Relaxed structures: In2ZrN2S2

Hydrostatic pressure was applied to In2ZrN2S2. The atoms and the lattice relaxed at each pressure.

In2ZrN2S2 (P-6m2), at 2 GPa, relaxed in PBE (Quantum ESPRESSO):
{"group": "P-6m2", "cell": {"a": 3.561, "c": 11.365}, "sites": [["In", "2h", "1/3", "2/3", 0.1284], ["N", "1a", 0, 0, 0], ["N", "1f", "2/3", "1/3", 0.5], ["S", "2g", 0, 0, 0.2683], ["Zr", "1b", 0, 0, 0.5]]}

In2ZrN2S2 (P-6m2), at 4 GPa, relaxed in PBE (Quantum ESPRESSO):
{"group": "P-6m2", "cell": {"a": 3.541, "c": 11.305}, "sites": [["In", "2h", "1/3", "2/3", 0.1283], ["N", "1a", 0, 0, 0], ["N", "1f", "2/3", "1/3", 0.5], ["S", "2g", 0, 0, 0.2686], ["Zr", "1b", 0, 0, 0.5]]}

In2ZrN2S2 (P-6m2), at 8 GPa, relaxed in PBE (Quantum ESPRESSO):
{"group": "P-6m2", "cell": {"a": 3.505, "c": 11.196}, "sites": [["In", "2h", "1/3", "2/3", 0.1283], ["N", "1a", 0, 0, 0], ["N", "1f", "2/3", "1/3", 0.5], ["S", "2g", 0, 0, 0.2692], ["Zr", "1b", 0, 0, 0.5]]}
